Relaxed structures from a DFT study of O at the coincidence interface of Cu(001) with TiN(001)

They can include metastable forms and reference structures, such as a clean host or a free molecule. Learned potentials proposed many of the starting structures, and made any amorphous part.

A slab (Cu104N36OTi36), relaxed in r2SCAN with the first 31 atoms held:
177
Lattice="-7.5849 5.0566 0 -5.0566 -7.5849 0 0 0 35.75" pbc="T T F"
Ti -5.434 -5.484 12.796
N -3.381 -5.057 12.801
Ti -8.009 -3.838 12.8
Ti -3.754 -2.96 12.795
Ti -10.541 -2.147 12.797
Ti -6.322 -1.265 12.835
Ti -2.104 -0.383 12.797
N -0.001 -0.001 12.756
Ti -8.89 0.43 12.795
Ti -4.635 1.309 12.8
N -2.529 1.681 12.799
N -9.263 2.527 12.801
Ti -7.211 2.954 12.796
N -5.06 3.374 12.799
N -5.921 -3.395 12.881
N -8.451 -1.667 12.879
N -4.193 -0.863 12.879
N -6.724 0.865 12.881
Cu -6.232 -3.709 14.977
Cu -8.767 -1.352 14.977
Cu -3.877 -1.178 14.977
Cu -6.413 1.179 14.977
Cu -6.346 -6.317 15.24
Cu -1.272 -1.289 15.243
Cu -11.373 -1.241 15.243
Cu -6.299 3.787 15.24
Cu -8.835 -3.83 15.317
Cu -3.756 -3.778 15.316
Cu -8.888 1.248 15.316
Cu -3.809 1.3 15.317
Cu -6.322 -1.265 15.42
O -2.532 1.683 4.415
Ti -2.53 1.685 6.046
N -5.451 -5.474 6.532
N -8.015 -3.763 6.533
N -3.797 -2.95 6.508
N -10.538 -2.108 6.508
N -6.323 -1.266 6.519
N -2.102 -0.453 6.532
N -8.85 0.421 6.504
N -4.667 1.256 6.534
N -7.165 2.95 6.508
Ti -10.945 0.002 6.648
Ti -0.003 0.001 6.637
Ti -9.275 2.519 6.649
Ti -5.055 3.364 6.645
Ti -5.901 -3.371 6.656
Ti -8.427 -1.679 6.661
Ti -4.222 -0.839 6.657
Ti -6.759 0.835 6.66
Ti -5.548 -5.49 8.643
N -3.383 -5.061 8.6
Ti -7.994 -3.861 8.649
N -5.899 -3.368 8.621
N -1.692 -2.518 8.601
N -8.425 -1.699 8.623
N -4.22 -0.844 8.621
Ti -2.127 -0.35 8.645
N -0.001 -0.002 8.589
N -6.734 0.841 8.622
Ti -4.573 1.277 8.648
N -2.531 1.686 8.629
N -5.061 3.37 8.6
Ti -3.784 -2.957 8.657
Ti -10.526 -2.098 8.653
Ti -6.334 -1.257 8.671
Ti -8.85 0.417 8.671
Ti -7.174 2.933 8.652
Ti -5.907 -3.374 10.72
Ti -1.688 -2.53 10.702
Ti -8.428 -1.684 10.728
Ti -4.216 -0.843 10.721
Ti -10.95 -0.001 10.704
Ti -0.005 0.001 10.702
Ti -6.747 0.84 10.728
Ti -5.055 3.367 10.7
N -5.479 -5.479 10.76
N -8.006 -3.794 10.77
N -3.799 -2.948 10.775
N -10.536 -2.112 10.766
N -6.32 -1.267 10.805
N -2.111 -0.418 10.759
N -8.849 0.419 10.776
N -4.637 1.261 10.771
Ti -2.528 1.687 10.765
N -7.167 2.95 10.765
Cu -7.55 -5.036 17.002
Cu -5.077 -5.044 16.964
Cu -7.58 -2.555 17
Cu -10.096 -2.506 16.963
Cu -5.029 -2.526 16.999
Cu -2.547 -2.499 17.004
Cu -10.09 -0.033 17.003
Cu -7.608 -0.004 16.999
Cu -5.058 0.023 17
Cu -2.541 -0.025 16.964
Cu -7.56 2.512 16.963
Cu -5.087 2.505 17.002
Cu -7.583 5.055 16.99
Cu -6.318 -6.328 18.774
Cu -8.855 -3.798 18.779
Cu -6.304 -3.79 18.791
Cu -3.784 -3.806 18.78
Cu -11.377 -1.263 18.774
Cu -8.838 -1.277 18.791
Cu -6.315 -1.266 18.784
Cu -3.792 -1.255 18.791
Cu -1.253 -1.269 18.774
Cu -8.846 1.274 18.78
Cu -6.326 1.257 18.791
Cu -3.775 1.266 18.779
Cu -6.312 3.796 18.773
Cu -7.574 -5.056 20.574
Cu -5.05 -5.064 20.574
Cu -12.632 -2.531 20.573
Cu -10.109 -2.528 20.574
Cu -7.576 -2.537 20.577
Cu -5.042 -2.531 20.577
Cu -2.523 -2.529 20.574
Cu -10.1 -0.004 20.574
Cu -7.582 -0.002 20.577
Cu -5.047 0.004 20.577
Cu -2.514 -0.005 20.574
Cu -7.573 2.531 20.574
Cu -5.049 2.523 20.574
Cu -6.31 -6.325 22.363
Cu -8.841 -3.796 22.361
Cu -6.307 -3.795 22.365
Cu -3.78 -3.799 22.361
Cu -11.367 -1.266 22.363
Cu -8.837 -1.269 22.365
Cu -6.309 -1.267 22.356
Cu -3.781 -1.264 22.365
Cu -1.251 -1.268 22.363
Cu -8.838 1.265 22.361
Cu -6.311 1.261 22.365
Cu -3.777 1.262 22.361
Cu -6.308 3.791 22.364
Cu -7.571 -5.058 24.155
Cu -5.043 -5.06 24.156
Cu -12.627 -2.531 24.156
Cu -10.099 -2.531 24.156
Cu -7.57 -2.532 24.154
Cu -5.042 -2.531 24.154
Cu -2.515 -2.531 24.155
Cu -10.098 -0.003 24.154
Cu -7.571 -0.004 24.154
Cu -5.043 -0.003 24.154
Cu -2.514 -0.003 24.156
Cu -7.57 2.526 24.156
Cu -5.042 2.524 24.155
Cu -6.305 -6.324 25.953
Cu -8.834 -3.796 25.952
Cu -6.304 -3.795 25.952
Cu -3.776 -3.796 25.952
Cu -11.361 -1.267 25.952
Cu -8.832 -1.268 25.953
Cu -6.305 -1.268 25.952
Cu -3.777 -1.267 25.953
Cu -1.248 -1.268 25.952
Cu -8.833 1.261 25.952
Cu -6.305 1.26 25.953
Cu -3.775 1.261 25.952
Cu -6.304 3.789 25.952
Cu -7.567 -5.06 27.684
Cu -5.04 -5.06 27.686
Cu -12.625 -2.532 27.684
Cu -10.097 -2.531 27.685
Cu -7.568 -2.532 27.684
Cu -5.04 -2.532 27.685
Cu -2.512 -2.531 27.684
Cu -10.096 -0.004 27.684
Cu -7.568 -0.003 27.685
Cu -5.04 -0.003 27.685
Cu -2.511 -0.004 27.686
Cu -7.568 2.525 27.686
Cu -5.04 2.524 27.684

A slab (Cu104N36OTi36), relaxed in r2SCAN with the first 31 atoms held:
177
Lattice="-7.5849 5.0566 0 -5.0566 -7.5849 0 0 0 35.75" pbc="T T F"
Ti -5.434 -5.484 12.796
N -3.381 -5.057 12.801
Ti -8.009 -3.838 12.8
Ti -3.754 -2.96 12.795
Ti -10.541 -2.147 12.797
Ti -6.322 -1.265 12.835
Ti -2.104 -0.383 12.797
N -0.001 -0.001 12.756
Ti -8.89 0.43 12.795
Ti -4.635 1.309 12.8
N -2.529 1.681 12.799
N -9.263 2.527 12.801
Ti -7.211 2.954 12.796
N -5.06 3.374 12.799
N -5.921 -3.395 12.881
N -8.451 -1.667 12.879
N -4.193 -0.863 12.879
N -6.724 0.865 12.881
Cu -6.232 -3.709 14.977
Cu -8.767 -1.352 14.977
Cu -3.877 -1.178 14.977
Cu -6.413 1.179 14.977
Cu -6.346 -6.317 15.24
Cu -1.272 -1.289 15.243
Cu -11.373 -1.241 15.243
Cu -6.299 3.787 15.24
Cu -8.835 -3.83 15.317
Cu -3.756 -3.778 15.316
Cu -8.888 1.248 15.316
Cu -3.809 1.3 15.317
Cu -6.322 -1.265 15.42
N -5.481 -5.48 6.498
N -8.008 -3.792 6.5
N -3.796 -2.951 6.499
N -10.537 -2.107 6.498
N -6.323 -1.265 6.51
N -2.108 -0.423 6.498
N -8.849 0.42 6.499
N -4.637 1.262 6.499
N -7.164 2.949 6.498
Ti -1.691 -2.53 6.649
Ti -10.954 0 6.649
Ti -0.002 -0.001 6.641
Ti -2.531 1.688 6.649
Ti -5.058 3.367 6.649
Ti -5.899 -3.368 6.661
Ti -8.425 -1.689 6.661
Ti -4.22 -0.841 6.661
Ti -6.746 0.838 6.661
N -5.9 -3.369 8.628
N -1.689 -2.528 8.605
N -8.426 -1.688 8.629
N -4.219 -0.842 8.629
N -10.956 -0.002 8.605
N -0.002 -0.001 8.594
N -6.745 0.839 8.628
N -2.529 1.686 8.606
N -5.059 3.369 8.606
Ti -5.478 -5.474 8.655
Ti -8.005 -3.792 8.66
Ti -3.796 -2.948 8.66
Ti -10.532 -2.109 8.656
Ti -6.323 -1.265 8.674
Ti -2.113 -0.421 8.656
Ti -8.85 0.417 8.66
Ti -4.64 1.262 8.66
Ti -7.167 2.944 8.655
Ti -5.904 -3.371 10.73
Ti -1.688 -2.526 10.706
Ti -8.428 -1.686 10.731
Ti -4.217 -0.844 10.731
Ti -10.957 -0.004 10.706
Ti -0.002 -0.001 10.709
Ti -6.741 0.841 10.73
Ti -2.529 1.685 10.707
Ti -5.06 3.37 10.708
N -5.477 -5.478 10.764
N -8.006 -3.791 10.775
N -3.797 -2.949 10.773
N -10.535 -2.11 10.765
N -6.323 -1.265 10.803
N -2.111 -0.42 10.765
N -8.849 0.419 10.773
N -4.639 1.261 10.775
N -7.169 2.948 10.764
Cu -7.555 -5.036 17.001
Cu -5.082 -5.044 16.963
Cu -7.584 -2.555 17
Cu -10.1 -2.506 16.961
Cu -5.033 -2.527 16.998
Cu -2.551 -2.498 17.004
Cu -10.095 -0.033 17.002
Cu -7.612 -0.004 16.997
Cu -5.062 0.024 17
Cu -2.545 -0.025 16.962
Cu -0.002 -0.001 16.988
Cu -7.564 2.513 16.961
Cu -5.091 2.506 17
Cu -6.327 -6.327 18.771
Cu -8.864 -3.798 18.778
Cu -6.312 -3.789 18.788
Cu -3.792 -3.805 18.777
Cu -11.386 -1.263 18.773
Cu -8.847 -1.276 18.788
Cu -6.323 -1.266 18.78
Cu -3.8 -1.255 18.789
Cu -1.26 -1.267 18.773
Cu -8.854 1.274 18.777
Cu -6.334 1.259 18.789
Cu -3.783 1.266 18.777
Cu -6.32 3.797 18.77
Cu -7.586 -5.054 20.569
Cu -5.061 -5.063 20.57
Cu -10.12 -2.528 20.57
Cu -7.588 -2.536 20.573
Cu -5.054 -2.53 20.572
Cu -2.534 -2.528 20.571
Cu -10.113 -0.002 20.569
Cu -7.593 -0.003 20.571
Cu -5.06 0.005 20.573
Cu -2.527 -0.005 20.569
Cu -0.002 0 20.569
Cu -7.586 2.532 20.57
Cu -5.062 2.522 20.57
Cu -6.327 -6.324 22.356
Cu -8.855 -3.797 22.358
Cu -6.322 -3.796 22.36
Cu -3.794 -3.798 22.357
Cu -11.379 -1.264 22.36
Cu -8.851 -1.267 22.358
Cu -6.325 -1.266 22.351
Cu -3.795 -1.262 22.361
Cu -1.267 -1.264 22.36
Cu -8.853 1.264 22.354
Cu -6.329 1.261 22.362
Cu -3.79 1.263 22.354
Cu -6.323 3.792 22.355
Cu -5.059 -5.063 24.149
Cu -10.111 -2.525 24.144
Cu -7.591 -2.532 24.148
Cu -5.06 -2.53 24.143
Cu -2.53 -2.53 24.148
Cu -5.062 0.002 24.147
Cu -0.009 0.005 24.145
Cu -7.594 2.522 24.144
Cu -5.055 2.518 24.143
Cu -7.584 -5.063 24.158
Cu -10.109 0.003 24.158
Cu -7.595 -0.008 24.158
Cu -2.535 0.004 24.16
Cu -6.325 -3.795 25.934
Cu -3.795 -3.796 25.932
Cu -6.326 -1.266 25.931
Cu -3.796 -1.264 25.933
Cu -6.324 3.79 25.871
Cu -6.307 -6.341 25.966
Cu -8.863 -3.798 25.954
Cu -11.378 -1.275 25.955
Cu -8.871 -1.286 25.967
Cu -1.259 -1.263 25.954
Cu -8.833 1.282 25.966
Cu -6.328 1.269 25.955
Cu -3.813 1.28 25.966
Cu -7.567 -5.062 27.673
Cu -5.056 -5.042 27.669
Cu -7.571 -2.535 27.668
Cu -5.06 -2.531 27.668
Cu -2.55 -2.526 27.666
Cu -10.112 0.018 27.672
Cu -7.593 -0.023 27.673
Cu -5.065 -0.02 27.667
Cu -2.553 0.001 27.673
Cu -10.096 -2.504 27.757
Cu -0.031 0.021 27.755
Cu -7.611 2.499 27.756
Cu -5.034 2.501 27.756
O -6.324 3.789 28.503

A slab (Cu105N36OTi36), relaxed in r2SCAN with the first 31 atoms held:
178
Lattice="-7.5849 5.0566 0 -5.0566 -7.5849 0 0 0 35.75" pbc="T T F"
Ti -5.434 -5.484 12.796
N -3.381 -5.057 12.801
Ti -8.009 -3.838 12.8
Ti -3.754 -2.96 12.795
Ti -10.541 -2.147 12.797
Ti -6.322 -1.265 12.835
Ti -2.104 -0.383 12.797
N -0.001 -0.001 12.756
Ti -8.89 0.43 12.795
Ti -4.635 1.309 12.8
N -2.529 1.681 12.799
N -9.263 2.527 12.801
Ti -7.211 2.954 12.796
N -5.06 3.374 12.799
N -5.921 -3.395 12.881
N -8.451 -1.667 12.879
N -4.193 -0.863 12.879
N -6.724 0.865 12.881
Cu -6.232 -3.709 14.977
Cu -8.767 -1.352 14.977
Cu -3.877 -1.178 14.977
Cu -6.413 1.179 14.977
Cu -6.346 -6.317 15.24
Cu -1.272 -1.289 15.243
Cu -11.373 -1.241 15.243
Cu -6.299 3.787 15.24
Cu -8.835 -3.83 15.317
Cu -3.756 -3.778 15.316
Cu -8.888 1.248 15.316
Cu -3.809 1.3 15.317
Cu -6.322 -1.265 15.42
O -4.22 -0.846 4.417
Ti -4.216 -0.843 6.047
N -5.481 -5.481 6.507
N -8.007 -3.793 6.509
N -3.789 -2.98 6.535
N -10.538 -2.108 6.504
N -6.348 -1.272 6.543
N -2.08 -0.42 6.533
N -8.848 0.419 6.509
N -4.641 1.289 6.535
N -7.164 2.948 6.508
Ti -10.117 -4.208 6.65
Ti -12.634 -2.528 6.641
Ti -1.692 -2.531 6.646
Ti -10.952 -0.013 6.649
Ti -2.533 1.687 6.646
Ti -5.898 -3.366 6.658
Ti -8.434 -1.692 6.661
Ti -6.742 0.833 6.657
N -3.373 -5.05 8.601
N -5.9 -3.37 8.622
Ti -3.808 -2.881 8.65
N -1.689 -2.529 8.6
N -8.415 -1.687 8.623
Ti -2.186 -0.437 8.645
N -0.011 -0.004 8.589
N -6.746 0.838 8.622
Ti -4.627 1.195 8.65
N -2.529 1.685 8.6
N -5.058 3.358 8.602
Ti -5.466 -5.483 8.654
Ti -8.016 -3.786 8.657
Ti -10.529 -2.111 8.666
Ti -6.257 -1.252 8.664
N -4.218 -0.845 8.655
Ti -8.856 0.407 8.658
Ti -7.161 2.953 8.653
Ti -5.902 -3.371 10.719
Ti -12.639 -2.527 10.708
Ti -1.691 -2.525 10.698
Ti -8.429 -1.686 10.729
Ti -10.956 -0.012 10.704
Ti -6.737 0.839 10.72
Ti -2.53 1.683 10.7
Ti -5.06 3.373 10.705
N -5.479 -5.478 10.766
N -8.004 -3.792 10.777
N -3.797 -2.946 10.769
N -10.534 -2.111 10.768
N -6.318 -1.265 10.8
Ti -4.222 -0.841 10.8
N -2.114 -0.421 10.76
N -8.847 0.42 10.775
N -4.637 1.257 10.771
N -7.17 2.946 10.766
Cu -7.557 -5.04 17.003
Cu -5.084 -5.047 16.965
Cu -7.586 -2.557 17.001
Cu -10.103 -2.511 16.966
Cu -5.037 -2.531 17.002
Cu -2.554 -2.502 17.004
Cu -10.096 -0.036 17.004
Cu -7.615 -0.008 17.001
Cu -5.063 0.02 17.005
Cu -2.547 -0.028 16.966
Cu -0.005 -0.005 16.991
Cu -7.566 2.509 16.964
Cu -5.093 2.501 17.003
Cu -6.33 -6.335 18.776
Cu -8.867 -3.805 18.783
Cu -6.318 -3.797 18.794
Cu -3.796 -3.814 18.783
Cu -11.39 -1.27 18.774
Cu -8.852 -1.284 18.793
Cu -6.329 -1.274 18.789
Cu -3.803 -1.264 18.796
Cu -1.265 -1.277 18.778
Cu -8.859 1.268 18.784
Cu -6.339 1.251 18.795
Cu -3.787 1.26 18.785
Cu -6.325 3.789 18.776
Cu -7.59 -5.066 20.581
Cu -5.067 -5.076 20.577
Cu -10.13 -2.536 20.577
Cu -7.597 -2.547 20.584
Cu -5.06 -2.545 20.581
Cu -2.541 -2.541 20.581
Cu -10.121 -0.016 20.578
Cu -7.603 -0.012 20.581
Cu -5.066 -0.007 20.578
Cu -2.529 -0.015 20.578
Cu -0.008 -0.011 20.577
Cu -7.591 2.523 20.581
Cu -5.068 2.516 20.579
Cu -6.33 -6.337 22.374
Cu -8.865 -3.807 22.365
Cu -6.329 -3.809 22.369
Cu -3.803 -3.815 22.371
Cu -11.39 -1.279 22.375
Cu -8.864 -1.283 22.375
Cu -6.334 -1.28 22.355
Cu -3.805 -1.279 22.365
Cu -1.273 -1.279 22.368
Cu -6.334 1.25 22.366
Cu -3.799 1.249 22.361
Cu -8.863 1.25 22.365
Cu -6.331 3.781 22.374
Cu -7.602 -5.071 24.158
Cu -5.072 -5.073 24.168
Cu -10.125 -2.548 24.168
Cu -7.593 -2.549 24.157
Cu -5.069 -2.543 24.155
Cu -2.541 -2.543 24.158
Cu -10.123 -0.017 24.166
Cu -7.596 -0.019 24.154
Cu -5.071 -0.018 24.154
Cu -2.544 -0.018 24.156
Cu -0.015 -0.02 24.168
Cu -7.6 2.506 24.159
Cu -5.069 2.506 24.155
Cu -6.338 -6.339 25.955
Cu -8.869 -3.808 25.959
Cu -6.33 -3.815 25.959
Cu -3.806 -3.812 25.956
Cu -11.392 -1.283 25.952
Cu -8.861 -1.286 25.956
Cu -6.333 -1.285 25.952
Cu -3.807 -1.281 25.953
Cu -1.275 -1.281 25.959
Cu -8.868 1.24 25.959
Cu -6.337 1.241 25.952
Cu -3.808 1.245 25.952
Cu -6.335 3.771 25.956
Cu -7.614 -5.075 27.69
Cu -5.099 -5.052 27.72
Cu -10.103 -2.573 27.721
Cu -7.586 -2.551 27.69
Cu -5.066 -2.538 27.69
Cu -2.541 -2.535 27.69
Cu -10.105 0.005 27.721
Cu -7.59 -0.025 27.69
Cu -5.072 -0.02 27.688
Cu -2.553 -0.017 27.691
Cu -0.039 -0.047 27.718
Cu -7.602 2.495 27.691
Cu -5.077 2.497 27.688
Cu -11.396 -1.286 29.256
